Relaxed structures from a DFT study of these cases:
- bis(2,4-dimethylpentadienyl)ruthenium adsorbed on β-Si3N4(0001) with 6.0 OH and 6.0 NH per nm²
- the reaction O-H* + Ru(dmpd)2 → O-Ru(dmpd)* + Hdmpd (Ru(dmpd)2 = bis(2,4-dimethylpentadienyl)ruthenium) on β-Si3N4(0001) with 6.0 OH and 6.0 NH per nm²
- the reaction N-H* + Ru(dmpd)2 → N-Ru(dmpd)* + Hdmpd (Ru(dmpd)2 = bis(2,4-dimethylpentadienyl)ruthenium) on β-Si3N4(0001) with 6.0 OH and 6.0 NH per nm²

They can include metastable forms and reference structures, such as a clean host or a free molecule. Learned potentials proposed many of the starting structures, and made any amorphous part.

A slab (C14H58N60O9RuSi45), relaxed in r2SCAN+rVV10 with the first 60 atoms held:
187
Lattice="13.1581 0 0 -6.5791 11.3953 0 0 0 30" pbc="T T F"
H 10.907 0.976 6
H 6.859 1.361 6
H 1.971 1.461 6
H 4.328 4.775 6
H 0.28 5.159 6
H 8.55 5.26 6
H -2.251 8.573 6
H 6.859 8.958 6
H 1.971 9.058 6
H 4.546 1.866 6.36
H -0.657 2.727 6.36
H 9.268 3.005 6.359
H -2.033 5.664 6.36
H 5.922 6.525 6.36
H 2.69 6.803 6.359
H 4.546 9.463 6.36
H -0.657 10.323 6.36
H -3.89 10.602 6.359
N 8.772 0 7.197
Si 10.487 0.212 7.197
Si 7.731 1.378 7.197
Si 1.52 2.207 7.197
N -0.203 2.392 7.197
N 4.609 2.426 7.197
N 8.752 2.779 7.197
N 2.193 3.798 7.197
Si 3.908 4.011 7.197
Si 1.152 5.177 7.197
Si 8.099 6.006 7.197
N -1.97 6.225 7.197
N 6.376 6.19 7.197
N 2.173 6.577 7.197
N -4.386 7.597 7.197
Si -2.672 7.809 7.197
Si 7.731 8.975 7.197
Si 1.52 9.804 7.197
N -0.203 9.989 7.197
N 4.609 10.023 7.197
N -4.406 10.375 7.197
N 4.386 0 8.649
N 10.985 1.02 8.649
N 1.97 1.372 8.649
N 6.782 1.406 8.649
Si 5.059 1.591 8.649
Si -1.152 2.42 8.649
Si 9.251 3.586 8.649
N -2.193 3.798 8.649
N 4.406 4.818 8.649
N 0.203 5.205 8.649
N 8.549 5.171 8.649
Si -1.52 5.39 8.649
Si 5.427 6.218 8.649
Si 2.672 7.384 8.649
N 4.386 7.597 8.649
N -2.173 8.617 8.649
N 1.97 8.969 8.649
N 6.782 9.003 8.649
Si 5.059 9.188 8.649
Si -1.152 10.017 8.649
Si -3.908 11.183 8.649
N 8.772 0.001 10.124
Si 10.493 0.195 10.099
Si 7.739 1.392 10.1
Si 1.503 2.207 10.097
N -0.223 2.393 10.101
N 4.613 2.411 10.102
N 8.766 2.792 10.1
N 2.188 3.796 10.117
Si 3.907 3.999 10.097
Si 1.159 5.188 10.097
Si 8.09 6.01 10.097
N -1.962 6.21 10.1
N 6.362 6.191 10.097
N 2.18 6.59 10.097
N -4.384 7.601 10.12
Si -2.664 7.797 10.1
Si 7.738 8.988 10.102
Si 1.504 9.806 10.099
N -0.221 9.999 10.1
N 4.614 10.003 10.102
N -4.391 10.387 10.098
N 1.94 1.37 11.547
N 4.391 4.802 11.544
N 0.218 5.222 11.549
N 8.565 5.19 11.539
N 10.993 0.99 11.553
N 6.799 1.434 11.554
Si 5.078 1.596 11.568
Si -1.167 2.4 11.563
Si 9.249 3.61 11.559
Si -1.502 5.385 11.563
Si 5.419 6.198 11.562
Si 2.664 7.401 11.559
N -2.155 8.593 11.551
N 1.938 8.972 11.552
N 6.8 9.026 11.555
Si 5.08 9.174 11.566
Si -1.164 10.008 11.563
Si -3.913 11.196 11.563
N 4.387 0.007 11.667
N -2.188 3.795 11.663
N 4.381 7.591 11.653
N 6.448 6.201 12.909
Si 10.47 0.215 13.019
Si 7.735 1.366 13.019
Si 1.529 2.207 13.011
N -0.175 2.41 12.973
N 4.567 2.455 12.985
N 8.763 2.738 12.967
Si 3.886 4.035 13.01
Si 1.15 5.153 13.011
Si 8.122 6.02 13.008
N -2 6.243 12.975
N 2.171 6.534 12.969
Si -2.678 7.822 13.02
Si 7.724 8.942 13.03
Si 1.536 9.814 13.019
N -0.167 10.026 12.971
N 4.562 10.033 12.97
N -4.394 10.32 12.963
N 2.184 3.786 13.141
N 8.77 0.001 13.158
N -4.371 7.598 13.155
H 4.071 1.827 13.619
H 9.534 2.651 13.629
H -0.474 3.133 13.627
H -2.477 5.623 13.63
H 2.959 6.42 13.609
H 4.112 9.408 13.637
H -3.621 10.224 13.621
H -0.47 10.747 13.626
H 5.955 6.347 13.782
H 1.877 0.411 14.201
H 11.85 1.399 14.229
H 6.015 1.981 14.205
H 8.42 4.237 14.23
O 4.357 5.024 14.205
H -0.553 5.751 14.247
H 1.883 8.015 14.201
H -1.293 9.01 14.22
H 6.035 9.589 14.248
O 10.936 1.08 14.325
O 6.746 1.348 14.322
O 2.049 1.364 14.31
O 0.178 5.115 14.326
O 8.619 5.183 14.325
O -2.205 8.688 14.322
O 2.047 8.968 14.321
O 6.777 8.973 14.353
H 4.342 4.798 15.164
H 4.956 7.032 15.741
H 4.315 2.625 15.956
H 2.771 3.555 16.006
H 6.468 6.075 15.986
C 5.548 6.432 16.428
C 3.685 3.302 16.531
H 2.065 5.185 16.554
H 7.152 4.577 16.76
H 2.413 6.798 17.299
C 2.557 5.722 17.352
H 4.018 8.414 17.413
H 6.76 3.046 17.647
C 6.617 4.121 17.579
Ru 4.576 4.933 17.668
H 5.161 1.458 17.833
C 5.528 6.924 17.774
C 3.631 2.966 17.928
H 5.593 9.045 17.854
C 4.876 8.246 18.066
H 3.563 0.864 18.242
C 4.263 1.688 18.406
C 2.646 5.181 18.664
C 6.437 4.798 18.814
C 3.062 3.834 18.89
C 6.013 6.161 18.863
H 4.558 8.341 19.105
H 4.513 1.714 19.467
H 2.599 7.093 19.635
H 3.152 3.525 19.929
C 2.392 6.049 19.866
H 5.853 6.581 19.854
H 6.419 3.001 19.986
C 6.601 4.067 20.119
H 1.337 5.984 20.148
H 7.631 4.177 20.471
H 2.992 5.751 20.728
H 5.935 4.447 20.895

A slab (C7H46N60O9RuSi45), relaxed in r2SCAN+rVV10 with the first 60 atoms held:
168
Lattice="13.1581 0 0 -6.5791 11.3953 0 0 0 30" pbc="T T F"
H 10.907 0.976 6
H 6.859 1.361 6
H 1.971 1.461 6
H 4.328 4.775 6
H 0.28 5.159 6
H 8.55 5.26 6
H -2.251 8.573 6
H 6.859 8.958 6
H 1.971 9.058 6
H 4.546 1.866 6.36
H -0.657 2.727 6.36
H 9.268 3.005 6.359
H -2.033 5.664 6.36
H 5.922 6.525 6.36
H 2.69 6.803 6.359
H 4.546 9.463 6.36
H -0.657 10.323 6.36
H -3.89 10.602 6.359
N 8.772 0 7.197
Si 10.487 0.212 7.197
Si 7.731 1.378 7.197
Si 1.52 2.207 7.197
N -0.203 2.392 7.197
N 4.609 2.426 7.197
N 8.752 2.779 7.197
N 2.193 3.798 7.197
Si 3.908 4.011 7.197
Si 1.152 5.177 7.197
Si 8.099 6.006 7.197
N -1.97 6.225 7.197
N 6.376 6.19 7.197
N 2.173 6.577 7.197
N -4.386 7.597 7.197
Si -2.672 7.809 7.197
Si 7.731 8.975 7.197
Si 1.52 9.804 7.197
N -0.203 9.989 7.197
N 4.609 10.023 7.197
N -4.406 10.375 7.197
N 4.386 0 8.649
N 10.985 1.02 8.649
N 1.97 1.372 8.649
N 6.782 1.406 8.649
Si 5.059 1.591 8.649
Si -1.152 2.42 8.649
Si 9.251 3.586 8.649
N -2.193 3.798 8.649
N 4.406 4.818 8.649
N 0.203 5.205 8.649
N 8.549 5.171 8.649
Si -1.52 5.39 8.649
Si 5.427 6.218 8.649
Si 2.672 7.384 8.649
N 4.386 7.597 8.649
N -2.173 8.617 8.649
N 1.97 8.969 8.649
N 6.782 9.003 8.649
Si 5.059 9.188 8.649
Si -1.152 10.017 8.649
Si -3.908 11.183 8.649
N 8.772 0 10.126
Si 10.495 0.195 10.099
Si 7.739 1.392 10.099
Si 1.504 2.208 10.097
N -0.222 2.393 10.101
N 4.614 2.412 10.101
N 8.768 2.79 10.099
N 2.188 3.797 10.114
Si 3.908 4.001 10.103
Si 1.16 5.188 10.096
Si 8.087 6.009 10.096
N -1.963 6.209 10.099
N 6.36 6.192 10.102
N 2.183 6.59 10.097
N -4.385 7.6 10.12
Si -2.665 7.797 10.099
Si 7.739 8.988 10.101
Si 1.504 9.806 10.097
N -0.221 9.999 10.099
N 4.614 10.002 10.103
N -4.392 10.387 10.098
N 1.939 1.372 11.547
N 0.22 5.231 11.549
N 8.559 5.187 11.536
N -2.157 8.593 11.55
N 10.997 0.987 11.555
N 6.8 1.434 11.553
Si 5.077 1.599 11.567
Si -1.163 2.4 11.564
Si 9.253 3.609 11.555
N 4.394 4.798 11.554
Si -1.5 5.386 11.561
Si 5.42 6.19 11.572
Si 2.67 7.401 11.557
N 1.937 8.97 11.55
N 6.801 9.025 11.556
Si 5.081 9.171 11.566
Si -1.17 10.011 11.558
Si -3.915 11.199 11.561
N 4.384 0.01 11.661
N -2.186 3.796 11.661
N 4.386 7.589 11.656
N 6.441 6.181 12.932
Si 10.471 0.211 13.02
Si 7.735 1.366 13.017
Si 1.537 2.218 13.01
N -0.17 2.416 12.974
N 4.572 2.452 12.983
N 8.773 2.732 12.964
Si 3.902 4.041 13.044
Si 1.156 5.155 13.01
Si 8.122 6.014 13.007
N -2.002 6.241 12.973
N 2.183 6.536 12.972
Si -2.679 7.82 13.018
Si 7.73 8.943 13.028
Si 1.525 9.818 13.011
N -0.175 10.038 12.964
N 4.559 10.026 12.971
N -4.391 10.32 12.962
N 2.189 3.794 13.125
N -4.373 7.594 13.158
N 2.191 11.394 13.162
H 4.079 1.828 13.623
H 9.552 2.63 13.614
H -0.469 3.141 13.627
H -2.488 5.621 13.621
H 2.979 6.417 13.601
H 4.104 9.397 13.632
H -3.619 10.23 13.622
H -0.476 10.76 13.617
H 5.963 6.362 13.81
H 1.853 7.99 14.124
H 1.882 0.43 14.22
H 11.853 1.402 14.22
H 5.999 1.97 14.175
H 8.476 4.212 14.173
H -0.562 5.757 14.216
H -1.296 9.016 14.215
H 6.032 9.585 14.234
O 10.942 1.077 14.323
O 2.062 1.381 14.313
O 6.745 1.357 14.316
O 4.33 4.9 14.324
O 0.179 5.134 14.321
O 8.662 5.161 14.296
O -2.205 8.686 14.32
O 1.999 8.941 14.306
O 6.779 8.976 14.351
H 3.697 8.045 15.574
Ru 4.615 5.533 16.143
C 4.43 7.595 16.242
H 5.381 8.113 16.241
H 7.316 5.298 16.292
H 6.837 7.024 16.509
C 6.567 5.986 16.675
H 1.833 7.351 16.841
C 3.869 7.026 17.434
C 2.412 7.201 17.754
H 6.762 3.59 17.858
C 5.874 5.543 17.85
C 4.637 6.13 18.229
H 2.003 6.348 18.297
H 2.275 8.096 18.368
C 6.314 4.294 18.562
H 4.096 5.622 19.022
H 5.49 3.799 19.077
H 7.082 4.539 19.301

A slab (C7H46N60O9RuSi45), relaxed in r2SCAN+rVV10 with the first 60 atoms held:
168
Lattice="13.1581 0 0 -6.5791 11.3953 0 0 0 30" pbc="T T F"
H 10.907 0.976 6
H 6.859 1.361 6
H 1.971 1.461 6
H 4.328 4.775 6
H 0.28 5.159 6
H 8.55 5.26 6
H -2.251 8.573 6
H 6.859 8.958 6
H 1.971 9.058 6
H 4.546 1.866 6.36
H -0.657 2.727 6.36
H 9.268 3.005 6.359
H -2.033 5.664 6.36
H 5.922 6.525 6.36
H 2.69 6.803 6.359
H 4.546 9.463 6.36
H -0.657 10.323 6.36
H -3.89 10.602 6.359
N 8.772 0 7.197
Si 10.487 0.212 7.197
Si 7.731 1.378 7.197
Si 1.52 2.207 7.197
N -0.203 2.392 7.197
N 4.609 2.426 7.197
N 8.752 2.779 7.197
N 2.193 3.798 7.197
Si 3.908 4.011 7.197
Si 1.152 5.177 7.197
Si 8.099 6.006 7.197
N -1.97 6.225 7.197
N 6.376 6.19 7.197
N 2.173 6.577 7.197
N -4.386 7.597 7.197
Si -2.672 7.809 7.197
Si 7.731 8.975 7.197
Si 1.52 9.804 7.197
N -0.203 9.989 7.197
N 4.609 10.023 7.197
N -4.406 10.375 7.197
N 4.386 0 8.649
N 10.985 1.02 8.649
N 1.97 1.372 8.649
N 6.782 1.406 8.649
Si 5.059 1.591 8.649
Si -1.152 2.42 8.649
Si 9.251 3.586 8.649
N -2.193 3.798 8.649
N 4.406 4.818 8.649
N 0.203 5.205 8.649
N 8.549 5.171 8.649
Si -1.52 5.39 8.649
Si 5.427 6.218 8.649
Si 2.672 7.384 8.649
N 4.386 7.597 8.649
N -2.173 8.617 8.649
N 1.97 8.969 8.649
N 6.782 9.003 8.649
Si 5.059 9.188 8.649
Si -1.152 10.017 8.649
Si -3.908 11.183 8.649
N 8.773 0 10.12
Si 10.494 0.195 10.099
Si 7.741 1.391 10.097
Si 1.502 2.205 10.102
N -0.222 2.391 10.101
N 4.611 2.411 10.097
N 8.766 2.791 10.099
N 2.187 3.795 10.139
Si 3.908 3.998 10.099
Si 1.159 5.19 10.096
Si 8.089 6.01 10.098
N -1.961 6.21 10.098
N 6.361 6.193 10.102
N 2.18 6.59 10.096
N -4.385 7.602 10.115
Si -2.666 7.797 10.097
Si 7.736 8.988 10.103
Si 1.505 9.806 10.099
N -0.221 9.996 10.1
N 4.614 10.003 10.102
N -4.398 10.393 10.101
N 6.798 1.427 11.546
N 4.382 4.806 11.543
N 0.219 5.219 11.547
N 8.565 5.192 11.539
N -2.161 8.592 11.548
N 10.996 0.989 11.553
N 1.946 1.382 11.56
Si 5.077 1.59 11.559
Si -1.166 2.398 11.563
Si 9.245 3.61 11.559
Si -1.507 5.381 11.557
Si 5.416 6.197 11.568
Si 2.665 7.402 11.557
N 4.38 7.592 11.649
N 1.937 8.97 11.55
N 6.796 9.019 11.555
Si 5.077 9.174 11.568
Si -1.164 10.003 11.563
Si -3.913 11.198 11.565
N 4.386 0.002 11.663
N -2.19 3.792 11.662
N 6.422 6.153 12.935
Si 10.468 0.215 13.019
Si 7.732 1.361 13.011
Si 1.531 2.204 13.036
N -0.168 2.422 12.971
N 4.56 2.455 12.957
N 8.757 2.734 12.962
Si 3.925 4.052 13.032
Si 1.138 5.167 13.017
Si 8.103 6.01 13.015
N -2.019 6.239 12.967
N 2.178 6.527 12.964
Si -2.697 7.819 13.011
Si 7.715 8.94 13.033
Si 1.536 9.811 13.018
N -0.169 10.016 12.971
N 4.563 10.035 12.97
N -4.394 10.313 12.961
N 8.769 -0.001 13.148
N 8.77 7.59 13.142
N 2.185 3.799 13.277
H 4.105 1.835 13.627
H 9.522 2.652 13.631
H -0.482 3.141 13.623
H -2.526 5.62 13.602
H 2.965 6.429 13.609
H 4.124 9.411 13.646
H -3.618 10.208 13.615
H -0.473 10.733 13.629
H 5.902 6.122 13.81
H 1.883 0.362 14.142
H -0.649 5.778 14.098
H 6.028 1.982 14.23
H 1.878 8.029 14.249
H -1.311 8.996 14.228
O 10.927 1.085 14.324
O 2.038 1.314 14.308
O 6.746 1.333 14.313
H 11.844 1.395 14.25
H 8.419 4.242 14.259
O 4.346 4.912 14.326
O 0.098 5.167 14.273
O 8.637 5.185 14.322
O -2.227 8.683 14.316
O 2.052 8.981 14.325
H 6.041 9.592 14.279
O 6.782 8.975 14.362
Ru 3.056 4.198 15.709
H -0.354 3.416 16.049
H 0.452 1.848 16.309
H 0.734 5.459 16.513
H 4.833 1.449 16.59
H 5.994 2.793 16.612
C 0.249 2.827 16.743
C 1.586 4.988 16.993
H 5.305 5.016 17.015
C 5.153 2.339 17.136
C 1.513 3.566 17.086
H 2.605 1.743 17.16
C 2.695 2.816 17.306
C 4.038 3.329 17.32
C 4.293 4.736 17.298
H -0.349 2.684 17.647
H 2.034 5.588 17.774
H 3.84 5.417 18.007
H 5.522 2.013 18.114

A slab (C7H46N60O9RuSi45), relaxed in r2SCAN+rVV10 with the first 60 atoms held:
168
Lattice="13.1581 0 0 -6.5791 11.3953 0 0 0 30" pbc="T T F"
H 10.907 0.976 6
H 6.859 1.361 6
H 1.971 1.461 6
H 4.328 4.775 6
H 0.28 5.159 6
H 8.55 5.26 6
H -2.251 8.573 6
H 6.859 8.958 6
H 1.971 9.058 6
H 4.546 1.866 6.36
H -0.657 2.727 6.36
H 9.268 3.005 6.359
H -2.033 5.664 6.36
H 5.922 6.525 6.36
H 2.69 6.803 6.359
H 4.546 9.463 6.36
H -0.657 10.323 6.36
H -3.89 10.602 6.359
N 8.772 0 7.197
Si 10.487 0.212 7.197
Si 7.731 1.378 7.197
Si 1.52 2.207 7.197
N -0.203 2.392 7.197
N 4.609 2.426 7.197
N 8.752 2.779 7.197
N 2.193 3.798 7.197
Si 3.908 4.011 7.197
Si 1.152 5.177 7.197
Si 8.099 6.006 7.197
N -1.97 6.225 7.197
N 6.376 6.19 7.197
N 2.173 6.577 7.197
N -4.386 7.597 7.197
Si -2.672 7.809 7.197
Si 7.731 8.975 7.197
Si 1.52 9.804 7.197
N -0.203 9.989 7.197
N 4.609 10.023 7.197
N -4.406 10.375 7.197
N 4.386 0 8.649
N 10.985 1.02 8.649
N 1.97 1.372 8.649
N 6.782 1.406 8.649
Si 5.059 1.591 8.649
Si -1.152 2.42 8.649
Si 9.251 3.586 8.649
N -2.193 3.798 8.649
N 4.406 4.818 8.649
N 0.203 5.205 8.649
N 8.549 5.171 8.649
Si -1.52 5.39 8.649
Si 5.427 6.218 8.649
Si 2.672 7.384 8.649
N 4.386 7.597 8.649
N -2.173 8.617 8.649
N 1.97 8.969 8.649
N 6.782 9.003 8.649
Si 5.059 9.188 8.649
Si -1.152 10.017 8.649
Si -3.908 11.183 8.649
N 8.77 0.003 10.123
Si 10.491 0.2 10.098
Si 7.736 1.392 10.098
Si 1.511 2.195 10.108
N -0.22 2.393 10.102
N 4.615 2.413 10.097
N 8.764 2.791 10.1
N 2.191 3.794 10.117
Si 3.91 3.997 10.096
Si 1.162 5.186 10.096
Si 8.082 6.01 10.096
N -1.973 6.206 10.094
N 6.358 6.194 10.098
N 2.184 6.59 10.1
N -4.386 7.598 10.12
Si -2.669 7.795 10.085
Si 7.746 9.001 10.093
Si 1.503 9.809 10.097
N -0.221 10.001 10.099
N 4.606 10.006 10.098
N -4.389 10.396 10.125
N 4.413 4.8 11.543
N 0.215 5.239 11.543
N 8.519 5.174 11.549
N -2.153 8.593 11.527
N 6.787 8.996 11.525
N 10.991 0.994 11.552
N 1.949 1.376 11.566
N 6.794 1.431 11.55
Si 5.065 1.589 11.563
Si -1.162 2.403 11.564
Si 9.246 3.607 11.559
Si -1.503 5.385 11.553
Si 5.411 6.206 11.558
Si 2.659 7.407 11.562
N 1.931 8.976 11.554
Si 5.076 9.18 11.556
Si -1.178 10.021 11.552
N 4.381 0.007 11.663
N -2.192 3.798 11.659
N 4.378 7.597 11.661
Si -3.935 11.17 11.666
Si 10.466 0.217 13.015
Si 7.732 1.37 13.01
Si 1.537 2.237 13.011
N -0.173 2.423 12.977
N 4.568 2.456 12.972
N 8.765 2.738 12.969
Si 3.883 4.032 13.008
Si 1.144 5.177 13.009
Si 8.103 6.012 13.014
N -2.024 6.246 12.954
N 6.402 6.212 12.97
N 2.166 6.557 12.979
Si -2.713 7.817 12.958
Si 7.746 8.996 12.972
Si 1.524 9.816 13.019
N -0.191 10.021 12.984
N 4.565 10.038 12.964
N 2.185 3.829 13.111
N 8.762 7.596 13.149
N -4.394 10.324 13.065
N 8.763 0.002 13.152
H 4.065 1.841 13.616
H 9.539 2.639 13.625
H -0.476 3.146 13.63
H -2.503 5.629 13.609
H 2.947 6.437 13.625
H 6.118 6.958 13.607
H 4.111 9.412 13.629
H -0.466 10.8 13.585
H -1.302 9.098 14.054
H 11.848 1.407 14.213
H 5.998 1.976 14.179
H 8.45 4.236 14.244
H 5.252 5.228 14.216
H -0.581 5.768 14.21
H 1.869 8.026 14.216
O 10.937 1.081 14.319
O 6.742 1.356 14.309
O 2.118 1.53 14.34
O 4.339 4.907 14.31
O 0.155 5.14 14.309
O 8.631 5.187 14.323
O -2.171 8.671 14.262
O 6.743 8.853 14.278
O 2.03 8.981 14.327
H 6.056 9.539 14.251
H 2.067 0.555 14.433
Ru -3.761 9.896 15.201
H 4.962 0.217 15.367
H -6.234 11.023 15.965
C -2.498 11.36 15.955
H -0.335 9.787 16.067
H 3.555 0.843 16.309
C -5.202 10.997 16.311
H 1.736 0.575 16.621
H 6.399 8.877 16.794
C -2.34 10.181 16.761
H -1.079 8.428 16.935
C -1.001 9.515 16.888
C -4.836 9.812 17.015
H 7.707 7.74 17.15
C -3.467 9.514 17.303
C 7.322 8.742 17.351
H -3.275 8.536 17.738
H -0.519 9.863 17.806
H 7.087 8.805 18.418

A slab (C7H46N60O9RuSi45), relaxed in r2SCAN+rVV10 with the first 60 atoms held:
168
Lattice="13.1581 0 0 -6.5791 11.3953 0 0 0 30" pbc="T T F"
H 10.907 0.976 6
H 6.859 1.361 6
H 1.971 1.461 6
H 4.328 4.775 6
H 0.28 5.159 6
H 8.55 5.26 6
H -2.251 8.573 6
H 6.859 8.958 6
H 1.971 9.058 6
H 4.546 1.866 6.36
H -0.657 2.727 6.36
H 9.268 3.005 6.359
H -2.033 5.664 6.36
H 5.922 6.525 6.36
H 2.69 6.803 6.359
H 4.546 9.463 6.36
H -0.657 10.323 6.36
H -3.89 10.602 6.359
N 8.772 0 7.197
Si 10.487 0.212 7.197
Si 7.731 1.378 7.197
Si 1.52 2.207 7.197
N -0.203 2.392 7.197
N 4.609 2.426 7.197
N 8.752 2.779 7.197
N 2.193 3.798 7.197
Si 3.908 4.011 7.197
Si 1.152 5.177 7.197
Si 8.099 6.006 7.197
N -1.97 6.225 7.197
N 6.376 6.19 7.197
N 2.173 6.577 7.197
N -4.386 7.597 7.197
Si -2.672 7.809 7.197
Si 7.731 8.975 7.197
Si 1.52 9.804 7.197
N -0.203 9.989 7.197
N 4.609 10.023 7.197
N -4.406 10.375 7.197
N 4.386 0 8.649
N 10.985 1.02 8.649
N 1.97 1.372 8.649
N 6.782 1.406 8.649
Si 5.059 1.591 8.649
Si -1.152 2.42 8.649
Si 9.251 3.586 8.649
N -2.193 3.798 8.649
N 4.406 4.818 8.649
N 0.203 5.205 8.649
N 8.549 5.171 8.649
Si -1.52 5.39 8.649
Si 5.427 6.218 8.649
Si 2.672 7.384 8.649
N 4.386 7.597 8.649
N -2.173 8.617 8.649
N 1.97 8.969 8.649
N 6.782 9.003 8.649
Si 5.059 9.188 8.649
Si -1.152 10.017 8.649
Si -3.908 11.183 8.649
N 8.772 0 10.126
Si 10.493 0.198 10.099
Si 7.74 1.392 10.097
Si 1.51 2.211 10.103
N -0.218 2.395 10.101
N 4.615 2.411 10.097
N 8.769 2.789 10.098
N 2.194 3.803 10.114
Si 3.913 3.998 10.096
Si 1.16 5.19 10.096
Si 8.084 6.007 10.099
N -1.967 6.207 10.098
N 6.358 6.192 10.099
N 2.184 6.592 10.1
N -4.384 7.595 10.121
Si -2.665 7.796 10.101
Si 7.739 8.984 10.096
Si 1.5 9.806 10.099
N -0.225 9.995 10.103
N 4.611 10.004 10.099
N -4.398 10.388 10.102
N 4.42 4.79 11.549
N 0.218 5.232 11.547
N 8.52 5.168 11.55
N 6.791 8.987 11.537
N 11 0.991 11.553
N 1.958 1.392 11.554
N 6.8 1.434 11.55
Si 5.074 1.584 11.557
Si -1.154 2.401 11.567
Si 9.254 3.604 11.558
Si -1.502 5.388 11.561
Si 5.414 6.203 11.561
Si 2.66 7.404 11.564
N -2.164 8.589 11.556
N 1.936 8.975 11.554
Si 5.078 9.175 11.555
Si -1.178 10.005 11.565
Si -3.928 11.204 11.572
N 4.379 0.004 11.656
N -2.184 3.795 11.661
N 4.379 7.592 11.661
N -4.447 10.323 12.932
Si 10.472 0.215 13.017
Si 7.739 1.367 13.011
Si 1.548 2.197 13.045
N -0.163 2.411 12.983
N 4.567 2.437 12.972
N 8.78 2.729 12.963
Si 3.885 4.018 13.01
Si 1.152 5.157 13.01
Si 8.111 6.007 13.018
N -2.026 6.24 12.962
N 6.405 6.213 12.973
N 2.176 6.537 12.974
Si -2.699 7.826 13.028
Si 7.726 8.952 13.007
Si 1.527 9.818 13.02
N -0.176 10.028 12.971
N 4.558 10.029 12.964
N 2.191 3.804 13.125
N 8.771 0.002 13.161
N 8.763 7.588 13.158
H 4.066 1.808 13.601
H 9.557 2.629 13.617
H -0.457 3.15 13.623
H -2.49 5.616 13.622
H 2.954 6.433 13.626
H 6.111 6.944 13.621
H 4.08 9.405 13.614
H -0.493 10.736 13.632
H -4.049 10.646 13.811
H 5.992 1.997 14.124
H 11.861 1.419 14.174
H 8.455 4.211 14.214
H 5.266 5.206 14.215
H -0.57 5.752 14.22
H 1.867 8.027 14.221
H -1.293 8.974 14.234
H 5.99 9.548 14.173
O 10.958 1.078 14.316
O 2.077 1.398 14.326
O 6.743 1.395 14.306
O 4.357 4.874 14.321
O 0.165 5.121 14.313
O 8.623 5.163 14.32
O 6.717 8.911 14.297
O 2.042 8.978 14.322
O -2.195 8.633 14.351
H 5.119 0.362 15.568
Ru 2.488 0.831 16.142
H -2.245 10.268 16.239
C -2.214 11.351 16.238
H -5.651 10.009 16.297
H -3.918 9.557 16.511
C -4.679 10.311 16.678
H 5.454 2.327 16.83
C 4.157 0.728 17.429
C 5.039 1.901 17.745
C -4.712 11.135 17.852
H 6.312 11.352 17.859
C 2.998 0.515 18.227
H 4.508 2.682 18.29
H 5.886 1.572 18.354
C -6.012 11.388 18.562
H 2.832 1.239 19.019
H 0.555 0.956 19.073
H 6.971 10.604 19.305
